Relaxed point defects in Cs2TlBiO3 (P213)

Each is one defect in a periodic cell, named by the atoms that it adds and removes. Nearby atoms may have rearranged, and its site needn't be the most stable one. Unless it was free, the lattice is the bulk crystal's, which may come from another functional.

Cs in place of one O atom (Bi8Cs17O23Tl8, charge +1), loosely relaxed in r2SCAN:
56
Lattice="9.157 9.157 0 9.157 0 -9.157 0 9.157 -9.157" pbc="T T T"
Bi 12.07 11.339 -16.204
O 15.945 13.942 -16.117
O 18.192 16.181 -16.143
Bi 16.134 15.997 -15.935
Cs 8.711 11.077 -15.828
O 11.087 9.544 -15.572
O 16.022 16.128 -13.867
Cs 13.858 13.767 -13.721
O 11.44 15.915 -13.717
Cs 13.655 18.246 -13.701
Cs 13.652 9.083 -13.585
O 11.402 6.717 -13.503
Cs 9.318 8.773 -13.342
Bi 11.541 16.126 -11.674
O 4.775 11.431 -11.568
Tl 6.832 6.78 -11.524
O 7.055 13.633 -11.467
O 13.603 15.998 -11.489
Bi 11.601 6.838 -11.439
O 13.894 11.39 -11.445
Bi 6.842 11.572 -11.39
O 16.147 13.55 -11.403
O 13.666 6.76 -11.321
Tl 11.517 11.332 -11.272
Bi 15.946 11.496 -11.252
O 11.384 8.896 -11.219
Cs 13.617 13.919 -9.542
Cs 4.619 9.219 -9.428
Cs 9.405 18.152 -9.371
Cs 13.613 9.08 -9.257
O 6.975 11.319 -9.342
Cs 4.756 13.643 -9.255
Cs 9.173 4.552 -9.161
O 16.148 11.28 -9.167
O 11.205 2.201 -9.011
Cs 9.244 9.25 -9
Cs 9.119 13.652 -9.01
O 11.728 11.679 -8.919
Tl 5.654 2.64 -7.324
O 8.974 6.877 -7.02
Tl 11.407 6.896 -6.913
O 11.596 9.301 -6.857
Bi 11.39 11.368 -6.884
Tl 6.906 11.5 -6.931
O 6.942 4.52 -6.819
Bi 6.929 6.621 -6.821
O 9.325 11.457 -6.84
Tl 2.245 7.212 -6.742
O 6.786 6.94 -4.784
Cs 9.208 9.07 -4.785
Cs 9.085 13.795 -4.73
Cs 9.162 4.858 -4.534
Cs 4.62 4.704 -4.42
Tl 6.857 6.832 -2.39
O 11.38 9.027 -2.41
Tl 2.363 2.267 -2.217

Cs in place of one O atom (Bi8Cs17O23Tl8, charge +3), loosely relaxed in r2SCAN:
56
Lattice="9.157 9.157 0 9.157 0 -9.157 0 9.157 -9.157" pbc="T T T"
O 11.565 11.614 -17.894
O 18.215 16.211 -16.158
Bi 12.424 11.378 -16.071
O 15.964 13.898 -16.139
Bi 16.152 15.967 -15.963
O 11.553 9.609 -15.636
Cs 18.189 13.756 -13.857
O 16.023 16.106 -13.902
O 11.418 15.951 -13.66
O 11.366 6.702 -13.578
Cs 13.928 13.859 -13.624
Cs 9.307 8.809 -13.506
Cs 13.758 9.015 -13.47
O 4.739 11.385 -11.585
Bi 11.56 16.159 -11.62
Tl 6.85 6.827 -11.548
Bi 11.546 6.864 -11.514
O 6.983 13.617 -11.453
O 13.626 16.033 -11.45
O 11.389 18.22 -11.456
O 6.945 4.414 -11.357
O 13.613 6.787 -11.373
Bi 6.803 11.555 -11.434
O 11.329 8.917 -11.323
Tl 11.497 11.318 -11.342
O 13.893 11.366 -11.33
Bi 15.944 11.51 -11.194
Cs 4.675 9.118 -9.451
Cs 13.573 13.856 -9.528
O 6.964 11.256 -9.392
Cs 9.329 18.114 -9.37
Cs 9.118 4.745 -9.32
Cs 13.526 9.066 -9.244
O 7.066 2.147 -9.107
Cs 9.189 9.168 -9.077
Cs 9.097 13.654 -9.092
O 11.494 11.617 -8.966
Tl 5.674 2.591 -7.281
Tl 6.833 11.546 -7.101
O 8.954 6.799 -7.027
Cs 8.914 2.203 -6.863
Tl 11.358 6.872 -6.861
O 11.465 9.259 -6.877
Bi 11.201 11.307 -6.94
Bi 6.921 6.532 -6.778
O 9.095 11.429 -6.789
O 6.983 4.429 -6.726
Tl 2.272 7.044 -6.747
O 6.817 6.897 -4.747
Cs 9.151 9.035 -4.738
Cs 13.618 9.068 -4.583
Cs 4.599 4.673 -4.42
Cs 9.112 4.906 -4.395
Tl 6.816 6.82 -2.358
Tl 2.41 2.262 -2.194
Cs 4.764 4.608 -0.174

Cs in place of one O atom (Bi8Cs17O23Tl8, charge +2, atomic moments summing to 0.7 μB), loosely relaxed in r2SCAN:
56
Lattice="9.157 9.157 0 9.157 0 -9.157 0 9.157 -9.157" pbc="T T T"
Bi 12.215 11.241 -16.25
O 15.96 13.928 -16.118
O 18.209 16.186 -16.143
Bi 16.147 15.985 -15.953
O 11.217 9.53 -15.665
O 16.009 16.132 -13.89
Cs 13.886 13.805 -13.69
O 11.421 15.95 -13.682
Cs 13.64 18.241 -13.711
O 11.392 6.709 -13.547
Cs 13.686 9.033 -13.534
Cs 9.307 8.788 -13.442
Tl 6.851 6.785 -11.559
Bi 11.556 16.146 -11.639
Bi 11.569 6.853 -11.483
O 4.759 11.409 -11.538
O 13.619 16 -11.475
O 11.408 18.206 -11.48
O 13.9 11.359 -11.406
Bi 6.827 11.57 -11.382
O 16.123 13.547 -11.416
O 7.021 13.634 -11.439
O 13.635 6.778 -11.343
O 11.351 8.907 -11.275
Tl 11.508 11.324 -11.312
Bi 15.95 11.49 -11.232
Cs 4.738 9.11 -9.485
Cs 13.615 13.87 -9.547
Cs 9.111 4.683 -9.267
Cs 13.574 9.071 -9.256
O 6.955 11.297 -9.337
Cs 4.781 13.709 -9.277
Cs 9.368 18.141 -9.349
O 7.013 2.16 -9.139
Cs 9.232 9.229 -9.023
O 11.632 11.64 -8.952
Cs 9.118 13.646 -9.036
O 11.182 2.368 -8.872
Tl 5.656 2.611 -7.29
O 8.965 6.838 -7.017
Tl 6.918 11.51 -6.954
Tl 11.389 6.9 -6.885
O 11.55 9.282 -6.865
Bi 11.347 11.347 -6.912
Cs 8.806 2.13 -6.783
O 6.945 4.489 -6.752
Bi 6.925 6.591 -6.785
Tl 2.253 7.093 -6.754
O 9.276 11.462 -6.806
O 6.812 6.934 -4.751
Cs 9.198 9.07 -4.758
Cs 9.068 13.778 -4.719
Cs 4.626 4.682 -4.4
Cs 9.13 4.9 -4.443
Tl 6.832 6.839 -2.356
Tl 2.383 2.268 -2.203

Cs in place of one Bi atom (Bi7Cs17O24Tl8, charge -2), loosely relaxed in r2SCAN:
56
Lattice="9.157 9.157 0 9.157 0 -9.157 0 9.157 -9.157" pbc="T T T"
Cs 9.464 9.463 -18.015
O 18.106 16.013 -16.171
O 15.826 13.864 -16.069
Bi 16.06 15.935 -15.955
Cs 11.641 11.638 -15.824
Cs 9.363 9.061 -13.986
Cs 18.226 13.843 -13.859
O 15.944 16.139 -13.887
Cs 13.578 8.972 -13.661
Cs 13.862 13.864 -13.611
O 11.403 15.829 -13.613
Cs 13.621 18.224 -13.632
O 11.386 6.634 -13.476
O 4.844 11.389 -11.692
O 13.863 11.397 -11.654
Tl 6.821 6.817 -11.499
O 7.051 13.594 -11.511
O 16.134 13.583 -11.54
Bi 11.515 16.067 -11.545
O 11.311 18.114 -11.464
Bi 11.519 6.917 -11.442
O 11.324 8.993 -11.366
Tl 11.489 11.374 -11.397
Bi 6.877 11.521 -11.393
Bi 15.932 11.514 -11.413
O 13.594 6.804 -11.27
O 13.585 15.941 -11.337
O 16.012 11.308 -9.368
O 6.944 11.33 -9.318
Cs 4.66 13.581 -9.335
Cs 13.841 13.619 -9.251
Cs 13.664 9.269 -9.242
Cs 4.334 9.359 -9.246
Cs 9.26 9.26 -9.057
Cs 9.066 4.323 -8.951
O 11.504 11.546 -9.014
Cs 9.075 13.664 -9.046
O 9.002 6.939 -6.993
Tl 6.747 2.33 -6.862
O 6.629 4.841 -6.932
Bi 11.369 11.37 -6.942
Tl 6.917 11.49 -6.938
Tl 2.299 6.745 -6.825
Bi 6.926 6.874 -6.794
Tl 11.385 6.921 -6.829
O 2.579 8.904 -6.802
O 11.538 9.299 -6.818
O 9.296 11.491 -6.776
O 8.907 2.362 -6.599
Cs 8.981 4.658 -4.741
O 6.815 7.043 -4.721
Cs 9.269 9.075 -4.653
Cs 4.662 4.661 -4.499
Tl 2.347 2.304 -2.401
Tl 6.827 6.824 -2.336
O 2.376 2.563 -0.235

Cs in place of one Bi atom (Bi7Cs17O24Tl8, charge -1, atomic moments summing to 0.8 μB), loosely relaxed in r2SCAN:
56
Lattice="9.157 9.157 0 9.157 0 -9.157 0 9.157 -9.157" pbc="T T T"
Cs 9.435 9.435 -18.052
O 18.15 16.009 -16.161
O 15.842 13.864 -16.072
Bi 16.094 15.928 -15.958
Cs 11.63 11.616 -15.843
Cs 9.329 9.059 -13.94
O 15.969 16.135 -13.894
Cs 18.21 13.809 -13.827
Cs 13.649 18.212 -13.659
Cs 13.606 8.981 -13.637
Cs 13.862 13.864 -13.613
O 11.398 15.833 -13.609
O 11.367 6.627 -13.493
O 4.833 11.373 -11.694
O 13.866 11.394 -11.64
Tl 6.825 6.821 -11.499
Bi 11.515 6.919 -11.453
O 7.037 13.592 -11.504
O 16.129 13.582 -11.509
Bi 11.518 16.094 -11.549
O 11.317 18.147 -11.479
O 11.316 8.99 -11.389
Tl 11.49 11.374 -11.388
Bi 6.871 11.52 -11.394
Bi 15.927 11.516 -11.378
O 13.587 6.81 -11.285
O 13.585 15.968 -11.347
Cs 4.38 9.336 -9.266
O 6.933 11.323 -9.322
O 16.001 11.315 -9.324
Cs 4.674 13.598 -9.328
Cs 13.809 13.653 -9.271
Cs 13.654 9.249 -9.237
Cs 9.256 9.255 -9.062
Cs 9.078 13.649 -9.064
Cs 9.065 4.368 -8.981
O 11.509 11.551 -9.004
O 6.613 4.828 -6.952
O 8.993 6.923 -7.002
Tl 6.749 2.397 -6.902
Bi 11.37 11.365 -6.937
Tl 6.922 11.49 -6.943
Tl 2.258 6.756 -6.766
Bi 6.921 6.867 -6.797
Tl 11.376 6.92 -6.826
O 2.595 8.908 -6.826
O 11.551 9.298 -6.817
O 9.301 11.491 -6.768
O 8.908 2.352 -6.594
Cs 8.989 4.678 -4.714
O 6.818 7.026 -4.726
Cs 9.25 9.075 -4.661
Cs 4.671 4.668 -4.486
Tl 2.387 2.27 -2.397
Tl 6.825 6.824 -2.334
O 2.352 2.551 -0.229

Tl in place of one O atom (Bi8Cs16O23Tl9, charge +1), loosely relaxed in r2SCAN:
56
Lattice="9.157 9.157 0 9.157 0 -9.157 0 9.157 -9.157" pbc="T T T"
Bi 11.582 11.471 -16.185
O 15.93 13.91 -16.095
O 18.217 16.062 -16.138
O 11.348 9.407 -15.943
Bi 16.15 15.966 -15.935
Cs 18.218 13.778 -13.864
O 16.026 16.094 -13.865
Cs 13.685 18.2 -13.672
O 11.44 6.752 -13.596
Cs 9.318 8.887 -13.647
Cs 13.664 9.086 -13.645
Cs 13.919 13.78 -13.643
O 11.478 15.919 -13.613
O 4.78 11.386 -11.636
Bi 11.583 16.158 -11.564
Tl 6.868 6.828 -11.505
Bi 11.564 6.902 -11.531
O 11.362 18.209 -11.454
O 7.008 4.399 -11.383
O 4.489 6.899 -11.35
Tl 11.545 11.339 -11.352
Bi 6.836 11.547 -11.395
O 7.008 13.621 -11.449
O 13.624 6.8 -11.335
O 11.354 8.957 -11.343
O 13.973 11.333 -11.304
Bi 16.022 11.505 -11.128
Cs 13.656 13.815 -9.483
Cs 9.222 4.66 -9.262
Cs 13.567 9.073 -9.256
Cs 4.533 9.299 -9.27
O 6.913 11.296 -9.339
Cs 4.724 13.637 -9.262
Cs 0.238 9.117 -9.174
O 11.473 2.44 -9.112
O 7.09 2.253 -9.018
Cs 9.211 9.235 -9.039
O 11.45 11.584 -9.015
Cs 9.063 13.634 -9.04
Tl 5.597 2.481 -7.109
O 9.029 6.838 -6.991
Bi 11.293 11.358 -6.949
Tl 6.851 11.506 -6.949
Bi 7.003 6.531 -6.771
Tl 11.432 6.909 -6.827
Tl 2.266 6.99 -6.813
O 11.549 9.293 -6.845
O 9.21 11.433 -6.763
Tl 8.419 2.311 -6.711
O 7.076 4.421 -6.686
O 6.847 6.933 -4.751
Cs 9.217 9.067 -4.718
Cs 4.654 4.7 -4.385
Cs 9.184 4.843 -4.391
Tl 2.398 2.263 -2.331
Tl 6.831 6.838 -2.337

Tl in place of one O atom (Bi8Cs16O23Tl9, charge +3), loosely relaxed in r2SCAN:
56
Lattice="9.157 9.157 0 9.157 0 -9.157 0 9.157 -9.157" pbc="T T T"
O 11.365 11.763 -17.709
O 15.912 13.897 -16.133
O 18.179 16.179 -16.141
Bi 12.427 11.455 -15.965
Bi 16.115 15.964 -15.926
O 11.572 9.664 -15.628
Cs 18.204 13.808 -13.861
O 16.006 16.097 -13.866
O 11.345 6.759 -13.608
Cs 9.252 8.994 -13.607
O 11.432 15.9 -13.642
Cs 13.98 13.849 -13.541
Cs 13.79 9.052 -13.43
O 6.939 13.544 -11.579
Bi 11.548 16.055 -11.594
Tl 6.843 6.859 -11.511
Bi 11.516 6.929 -11.546
O 13.579 6.777 -11.396
O 11.364 8.989 -11.363
Bi 6.679 11.5 -11.432
O 13.614 15.974 -11.382
O 11.35 18.123 -11.378
O 7.03 4.442 -11.332
Tl 11.64 11.367 -11.346
Bi 16.132 11.541 -11.178
O 14.088 11.314 -11.127
Cs 9.158 17.836 -9.455
Cs 4.577 9.1 -9.391
O 6.896 11.292 -9.381
Cs 13.674 13.795 -9.373
Cs 9.125 4.919 -9.262
Cs 13.556 9.086 -9.199
O 7.499 2.14 -9.112
Cs 9.216 9.25 -9.11
Cs 9.038 13.621 -9.142
O 11.444 11.606 -8.987
Tl 9.264 2.125 -7.326
Tl 6.138 2.508 -7.151
Tl 6.826 11.557 -7.088
O 6.885 4.631 -6.962
O 8.944 6.946 -6.989
Bi 11.21 11.349 -6.95
Bi 6.898 6.724 -6.812
Tl 11.356 6.914 -6.838
Tl 2.235 7.065 -6.752
O 11.497 9.309 -6.829
O 9.105 11.461 -6.789
O 6.758 6.901 -4.763
Cs 9.176 9.031 -4.715
Cs 9.052 4.755 -4.613
Cs 4.545 4.668 -4.504
Cs 13.591 9.057 -4.543
Tl 6.79 6.741 -2.408
O 4.603 2.258 -2.349
Tl 2.284 2.18 -2.151
Cs 4.706 4.619 -0.197

Tl in place of one O atom (Bi8Cs16O23Tl9, charge -1), loosely relaxed in r2SCAN:
56
Lattice="9.157 9.157 0 9.157 0 -9.157 0 9.157 -9.157" pbc="T T T"
Cs 9.24 9.284 -18.258
Bi 11.421 11.351 -16.118
O 15.907 13.879 -16.087
O 11.479 9.226 -15.965
Bi 16.116 15.942 -15.978
Tl 8.534 11.607 -14.916
O 15.969 16.104 -13.913
Cs 13.799 13.821 -13.755
Cs 9.31 8.688 -13.699
Cs 13.56 9.021 -13.73
Cs 4.629 9.163 -13.689
O 11.663 16.079 -13.574
O 13.753 11.401 -11.72
O 4.831 11.422 -11.601
O 16.068 13.531 -11.601
Tl 6.91 6.768 -11.535
Bi 11.503 6.791 -11.532
Tl 11.353 11.296 -11.464
Bi 15.822 11.466 -11.54
Bi 11.695 16.261 -11.507
O 11.281 8.856 -11.382
O 7.007 13.67 -11.355
O 13.552 6.701 -11.27
Bi 6.896 11.585 -11.345
O 4.586 7.035 -11.226
O 16 11.252 -9.493
Cs 13.686 13.648 -9.533
Cs 13.514 9.168 -9.359
O 6.958 11.325 -9.26
Cs 4.548 9.371 -9.19
Cs 4.687 13.566 -9.191
O 11.438 2.427 -9.096
Cs 9.007 4.307 -9.14
O 11.468 11.556 -9.053
Cs 9.245 9.257 -9
Cs 9.097 13.623 -9.022
Tl 6.013 2.279 -7.242
Bi 11.448 11.397 -6.977
O 9.029 16.002 -7.015
Tl 2.261 6.883 -6.872
O 9.064 7.004 -6.861
Tl 6.942 11.479 -6.896
Tl 11.461 6.953 -6.816
O 11.602 9.316 -6.845
O 9.34 11.518 -6.759
O 7.212 4.491 -6.706
Bi 7.043 6.577 -6.75
O 6.756 6.979 -4.73
Cs 9.305 9.173 -4.708
Cs 9.064 13.752 -4.732
Cs 4.737 4.604 -4.47
O 2.304 6.607 -4.446
Cs 9.207 5.302 -4.131
Tl 2.427 2.33 -2.275
Tl 6.712 6.883 -2.286
O 11.372 9.132 -2.24

Tl in place of one O atom (Bi8Cs16O23Tl9, charge -3), loosely relaxed in r2SCAN:
56
Lattice="9.157 9.157 0 9.157 0 -9.157 0 9.157 -9.157" pbc="T T T"
Bi 11.644 11.098 -16.122
O 15.859 13.862 -16.083
Bi 16.083 15.927 -15.989
Tl 9.065 11.656 -15.031
O 15.921 16.078 -13.916
Cs 13.725 13.762 -13.761
Cs 13.516 9.021 -13.678
Cs 13.721 18.27 -13.698
Cs 9.262 8.579 -13.591
O 11.559 16.024 -13.626
O 4.868 11.426 -11.673
O 13.804 11.402 -11.69
O 16.126 13.528 -11.604
Bi 11.612 16.176 -11.557
Tl 6.849 6.722 -11.511
Tl 11.382 11.347 -11.467
Bi 15.874 11.463 -11.509
O 11.384 18.222 -11.473
Bi 11.54 6.822 -11.421
Bi 6.924 11.622 -11.394
O 6.996 13.706 -11.386
O 4.502 6.867 -11.333
O 11.291 8.89 -11.315
O 13.596 6.776 -11.136
O 16.051 11.258 -9.462
Cs 4.639 9.303 -9.372
Cs 13.771 13.638 -9.383
Cs 13.565 9.278 -9.273
O 6.996 11.372 -9.3
O 2.358 11.468 -9.158
Cs 4.647 13.521 -9.183
Cs 9.019 4.383 -9.054
Cs 0.185 9.223 -9.087
Cs 9.29 9.327 -9.001
O 11.511 11.604 -8.986
Cs 9.113 13.627 -9.013
O 2.8 8.845 -7.181
Tl 6.327 2.357 -7.049
O 6.544 4.956 -7.034
O 8.995 15.988 -6.997
Tl 2.311 6.68 -6.857
Tl 11.373 6.922 -6.872
O 8.975 7.069 -6.928
Bi 11.483 11.426 -6.909
Tl 6.929 11.471 -6.92
Bi 6.878 6.978 -6.831
O 11.576 9.339 -6.822
O 9.361 11.549 -6.733
O 6.685 7.161 -4.746
Cs 9.314 9.206 -4.714
Cs 9.077 13.768 -4.724
Cs 4.754 4.681 -4.512
Cs 9.016 5.391 -4.291
O 2.35 6.599 -4.329
Tl 2.43 2.297 -2.289
Tl 6.734 6.938 -2.235

Tl in place of one O atom (Bi8Cs16O23Tl9, charge +2, atomic moments summing to 0.6 μB), loosely relaxed in r2SCAN:
56
Lattice="9.157 9.157 0 9.157 0 -9.157 0 9.157 -9.157" pbc="T T T"
Bi 11.631 11.441 -16.162
O 15.927 13.914 -16.096
O 18.234 16.077 -16.141
O 11.448 9.414 -15.946
Bi 16.166 15.967 -15.94
Cs 18.203 13.776 -13.863
O 16.041 16.11 -13.873
Cs 9.325 8.931 -13.689
Cs 13.666 18.186 -13.671
O 11.415 6.757 -13.602
Cs 13.698 9.06 -13.596
Cs 13.933 13.809 -13.629
O 11.467 15.917 -13.623
O 4.763 11.385 -11.622
Bi 11.583 16.164 -11.578
Tl 6.871 6.848 -11.518
Bi 11.559 6.918 -11.543
O 4.489 6.9 -11.372
O 11.344 8.97 -11.353
Bi 6.822 11.549 -11.393
O 7.002 13.62 -11.439
O 7.014 4.402 -11.324
O 13.618 6.805 -11.349
Tl 11.565 11.349 -11.327
O 13.999 11.333 -11.251
Bi 16.042 11.508 -11.088
Cs 13.641 13.87 -9.495
Cs 9.264 4.751 -9.315
Cs 13.539 9.034 -9.258
Cs 4.569 9.252 -9.31
O 6.91 11.288 -9.343
Cs 4.741 13.673 -9.282
Cs 0.264 9.056 -9.186
O 11.44 2.44 -9.041
Cs 9.21 9.232 -9.042
O 11.525 11.602 -8.973
Cs 9.074 13.626 -9.048
O 7.104 2.249 -8.948
Tl 5.488 2.503 -7.158
O 9.007 6.775 -7.005
Tl 6.834 11.512 -6.965
Tl 8.418 2.441 -6.883
Bi 11.26 11.345 -6.925
Bi 6.982 6.504 -6.764
Tl 2.279 6.931 -6.798
Tl 11.421 6.901 -6.827
O 11.534 9.287 -6.834
O 9.184 11.416 -6.782
O 7.013 4.374 -6.667
O 6.854 6.906 -4.749
Cs 9.197 9.054 -4.721
Cs 4.633 4.695 -4.357
Cs 9.182 4.817 -4.383
Tl 2.397 2.257 -2.333
Tl 6.833 6.833 -2.328
O 11.363 9.059 -2.305

Tl in place of one O atom (Bi8Cs16O23Tl9, charge -2, atomic moments summing to 0.4 μB), loosely relaxed in r2SCAN:
56
Lattice="9.157 9.157 0 9.157 0 -9.157 0 9.157 -9.157" pbc="T T T"
Bi 11.637 11.147 -16.17
O 15.886 13.862 -16.088
O 18.166 16.003 -16.139
Bi 16.098 15.921 -15.976
Tl 9.02 11.537 -15.01
O 15.923 16.074 -13.911
Cs 13.529 9.035 -13.663
Cs 13.754 13.764 -13.744
Cs 13.733 18.273 -13.707
Cs 9.256 8.547 -13.563
O 11.568 16.018 -13.629
O 4.874 11.421 -11.675
O 13.798 11.402 -11.675
O 16.129 13.522 -11.593
Bi 11.611 16.187 -11.564
Tl 6.84 6.723 -11.518
Bi 15.867 11.461 -11.489
O 11.39 18.235 -11.467
Bi 11.55 6.824 -11.442
Tl 11.377 11.34 -11.449
Bi 6.932 11.616 -11.402
O 7.013 13.701 -11.401
O 4.497 6.875 -11.308
O 11.295 8.887 -11.321
O 13.599 6.778 -11.171
Cs 4.635 9.296 -9.362
O 16.046 11.272 -9.438
Cs 13.749 13.645 -9.393
Cs 13.573 9.273 -9.266
O 6.998 11.366 -9.313
O 11.507 2.362 -9.154
Cs 4.689 13.547 -9.219
Cs 0.166 9.256 -9.106
Cs 9.004 4.395 -9.038
Cs 9.287 9.32 -9.004
O 11.513 11.589 -8.984
Cs 9.116 13.618 -9.021
Tl 6.295 2.419 -7.073
O 6.578 4.926 -7.065
O 2.705 8.983 -7.093
O 8.976 7.033 -6.919
Tl 11.38 6.95 -6.866
Bi 11.469 11.415 -6.912
Tl 6.927 11.468 -6.931
Tl 2.285 6.737 -6.837
Bi 6.889 6.949 -6.811
O 11.579 9.328 -6.814
O 9.357 11.535 -6.737
O 6.698 7.104 -4.733
Cs 9.306 9.201 -4.709
Cs 9.07 13.741 -4.711
Cs 4.744 4.679 -4.506
O 2.34 6.606 -4.353
Cs 9.05 5.309 -4.331
Tl 2.454 2.309 -2.312
Tl 6.745 6.928 -2.279

Tl in place of one Bi atom (Bi7Cs16O24Tl9, charge -2), loosely relaxed in r2SCAN:
56
Lattice="9.157 9.157 0 9.157 0 -9.157 0 9.157 -9.157" pbc="T T T"
Cs 9.382 9.387 -18.088
O 15.883 13.88 -16.063
O 18.136 16.04 -16.148
Tl 11.464 11.46 -16.016
O 9.09 11.49 -15.852
Bi 16.085 15.947 -15.941
Cs 9.369 9.135 -13.956
O 15.952 16.155 -13.88
Cs 18.237 13.87 -13.837
Cs 13.555 9.091 -13.707
Cs 13.806 13.808 -13.661
O 11.407 15.889 -13.593
Cs 13.636 18.234 -13.6
O 11.42 6.703 -13.518
O 4.799 11.417 -11.622
O 13.879 11.403 -11.588
Tl 6.817 6.816 -11.498
Bi 11.535 6.946 -11.471
O 7.057 13.6 -11.507
O 16.155 13.588 -11.523
Bi 11.524 16.088 -11.527
O 11.341 9.017 -11.352
Tl 11.503 11.404 -11.379
Bi 6.846 11.536 -11.363
Bi 15.946 11.526 -11.381
O 11.324 18.138 -11.432
O 13.599 6.808 -11.258
O 13.586 15.95 -11.313
O 6.952 11.345 -9.292
O 16.036 11.329 -9.331
O 11.489 2.457 -9.221
Cs 13.668 9.276 -9.233
Cs 4.361 9.365 -9.184
Cs 4.604 13.557 -9.223
Cs 13.868 13.637 -9.238
Cs 9.281 9.284 -9.031
O 11.517 11.58 -8.986
Cs 9.077 13.665 -9.034
Cs 9.132 4.361 -8.946
O 9.02 6.958 -6.972
Tl 6.869 2.335 -6.874
O 6.692 4.799 -6.896
Bi 11.402 11.404 -6.921
Tl 6.93 11.504 -6.907
Bi 6.949 6.846 -6.774
Tl 2.279 6.871 -6.824
Tl 11.407 6.936 -6.81
O 2.457 9.091 -6.829
O 11.584 9.336 -6.795
O 9.333 11.52 -6.732
Cs 9.097 4.608 -4.758
O 6.812 7.054 -4.712
Cs 9.28 9.083 -4.646
Cs 4.681 4.682 -4.475
Tl 2.333 2.284 -2.281
Tl 6.828 6.826 -2.33

Tl in place of one Bi atom (Bi7Cs16O24Tl9, charge -1, atomic moments summing to 0.7 μB), loosely relaxed in r2SCAN:
56
Lattice="9.157 9.157 0 9.157 0 -9.157 0 9.157 -9.157" pbc="T T T"
Cs 9.317 9.324 -18.151
Tl 11.354 11.354 -16.119
O 15.892 13.89 -16.062
O 18.158 16.06 -16.142
Bi 16.1 15.954 -15.937
O 9.124 11.485 -15.813
Cs 9.33 9.113 -13.886
O 15.965 16.152 -13.877
Cs 18.222 13.849 -13.821
Cs 13.596 9.078 -13.667
Cs 13.808 13.809 -13.662
O 11.411 15.898 -13.584
Cs 13.651 18.22 -13.624
O 11.41 6.7 -13.531
O 4.786 11.406 -11.622
O 13.886 11.405 -11.58
Tl 6.822 6.819 -11.494
Bi 11.535 6.942 -11.478
O 7.044 13.598 -11.506
O 16.152 13.589 -11.509
Bi 11.529 16.106 -11.522
O 11.34 9.01 -11.362
Tl 11.507 11.397 -11.375
Bi 6.839 11.535 -11.37
Bi 15.95 11.528 -11.364
O 11.332 18.165 -11.412
O 13.599 6.813 -11.272
O 13.59 15.965 -11.314
O 6.943 11.344 -9.302
O 16.053 11.332 -9.307
O 11.497 2.514 -9.187
Cs 4.429 9.33 -9.201
Cs 13.661 9.267 -9.232
Cs 4.649 13.602 -9.235
Cs 13.848 13.653 -9.249
Cs 9.108 4.425 -8.981
Cs 9.27 9.273 -9.042
O 11.516 11.583 -8.984
Cs 9.077 13.66 -9.045
O 9.014 6.944 -6.975
Tl 6.869 2.366 -6.89
O 6.694 4.787 -6.905
Bi 11.389 11.394 -6.92
Tl 6.928 11.509 -6.915
Bi 6.946 6.839 -6.776
Tl 2.259 6.873 -6.789
Tl 11.402 6.936 -6.807
O 2.507 9.127 -6.827
O 11.578 9.329 -6.798
O 9.323 11.512 -6.732
Cs 9.084 4.648 -4.719
O 6.817 7.043 -4.714
Cs 9.267 9.079 -4.652
Cs 4.687 4.688 -4.473
Tl 2.374 2.264 -2.282
Tl 6.831 6.828 -2.33

Bi in place of one O atom (Bi9Cs16O23Tl8, charge +1), loosely relaxed in r2SCAN:
56
Lattice="9.157 9.157 0 9.157 0 -9.157 0 9.157 -9.157" pbc="T T T"
Cs 9.258 9.268 -18.277
O 18.194 16.058 -16.165
Bi 11.474 11.438 -16.087
O 15.917 13.899 -16.086
Bi 16.124 15.96 -15.972
O 11.408 9.376 -15.891
Bi 8.525 11.676 -15.11
O 15.974 16.138 -13.91
Cs 9.287 8.729 -13.655
Cs 4.626 9.178 -13.661
Cs 13.816 13.881 -13.726
O 11.652 16.124 -13.54
O 13.739 11.372 -11.693
Bi 11.485 6.767 -11.56
Bi 15.8 11.457 -11.55
O 16.025 13.52 -11.581
Tl 6.915 6.777 -11.531
Tl 11.352 11.254 -11.466
O 4.8 11.434 -11.538
Bi 11.708 16.32 -11.477
O 11.267 8.829 -11.386
O 13.542 6.676 -11.345
Bi 6.865 11.588 -11.313
O 6.999 13.667 -11.34
O 4.602 7.075 -11.217
Cs 13.608 13.689 -9.599
O 16.033 11.223 -9.497
Cs 13.457 9.075 -9.408
Cs 9.031 4.355 -9.28
O 6.958 11.315 -9.251
Cs 4.579 9.348 -9.173
Cs 4.696 13.63 -9.198
O 11.451 11.534 -9.087
O 11.411 2.459 -8.996
Cs 9.226 9.207 -9.014
Cs 9.093 13.652 -9.025
Tl 5.953 2.237 -7.419
Bi 11.388 11.382 -7.016
Tl 2.234 6.935 -6.863
O 11.611 9.322 -6.852
Tl 6.932 11.505 -6.9
O 9.102 6.947 -6.847
Tl 11.51 6.956 -6.778
O 7.386 4.303 -6.704
Bi 7.134 6.447 -6.726
O 9.317 11.481 -6.746
O 6.809 6.868 -4.747
Cs 9.303 9.153 -4.691
Cs 9.047 13.759 -4.728
Cs 4.7 4.593 -4.457
O 2.261 6.618 -4.474
Cs 4.428 8.959 -4.548
Cs 9.277 5.294 -3.997
Tl 2.433 2.35 -2.256
Tl 6.704 6.86 -2.273
O 2.234 0.035 -2.212
